Relaxed surfaces of MnTa3O6 (P6322)

Miller indices refer to the conventional cell with roughly a = 5.1 Å, c = 10.9 Å. A slab's termination, or an adsorbate's site, needn't be the most stable one. Unless it was free, the lattice is the bulk crystal's, which may come from another functional.

A (0001) slab (4 Mn, 24 O and 12 Ta atoms, net moment 19.4 μB), relaxed in r2SCAN:
40
Lattice="5.0685 0 0 0 8.7789 0 0 0 25.8549" pbc="T T F"
Mn 5.046 5.843 7.711
O 0.8 4.398 8.891
O 3.385 5.878 8.902
O 0.838 7.267 8.876
O 0.822 1.518 8.953
O 3.449 2.965 8.978
O 3.367 8.738 8.962
Ta 1.664 0.043 10.131
Ta 4.192 1.391 10.14
Ta 1.771 2.91 10.124
Ta 4.176 4.438 10.217
Ta 1.672 5.816 10.189
Ta 4.251 7.338 10.206
O 0.807 1.542 11.406
O 3.465 2.915 11.431
O 0.821 4.3 11.414
O 0.905 7.322 11.428
O 3.321 8.734 11.441
O 3.343 5.903 11.453
Mn 0.043 2.921 12.923
Mn 2.491 7.311 12.932
O 4.26 1.514 14.401
O 1.629 2.933 14.427
O 4.282 4.344 14.414
O 1.728 5.931 14.449
O 4.138 7.304 14.424
O 1.713 8.689 14.441
Ta 3.427 0.049 15.638
Ta 3.352 2.948 15.649
Ta 0.862 1.426 15.666
Ta 0.87 4.433 15.724
Ta 3.411 5.781 15.715
Ta 0.763 7.299 15.731
O 4.236 4.348 16.893
O 1.713 5.907 16.902
O 4.154 7.354 16.877
O 1.734 0.009 16.964
O 4.218 1.488 16.953
O 1.697 2.878 16.979
Mn 2.556 1.454 18.143

A (0001) slab (2 Mn, 12 O and 6 Ta atoms, net moment 10.5 μB), relaxed in r2SCAN with the first 10 atoms held:
20
Lattice="5.0685 0 0 -2.5343 4.3895 0 0 0 24.3719" pbc="T T F"
Ta 1.651 0 10.189
Ta -0.826 1.43 10.189
Ta 1.709 2.959 10.189
O 0.833 1.512 11.444
O -1.641 2.912 11.444
O 0.808 4.355 11.444
Mn 0 2.926 12.927
O -0.833 1.512 14.411
O 1.641 2.912 14.411
O -0.808 4.355 14.411
Mn 2.534 1.463 7.61
O 3.349 0.028 8.894
O 0.885 1.475 8.894
O 3.37 2.886 8.894
Ta 3.436 0.099 15.691
Ta 0.902 1.364 15.691
Ta 3.264 2.926 15.691
O -0.796 1.547 16.838
O 1.593 2.927 16.838
O -0.797 4.306 16.838
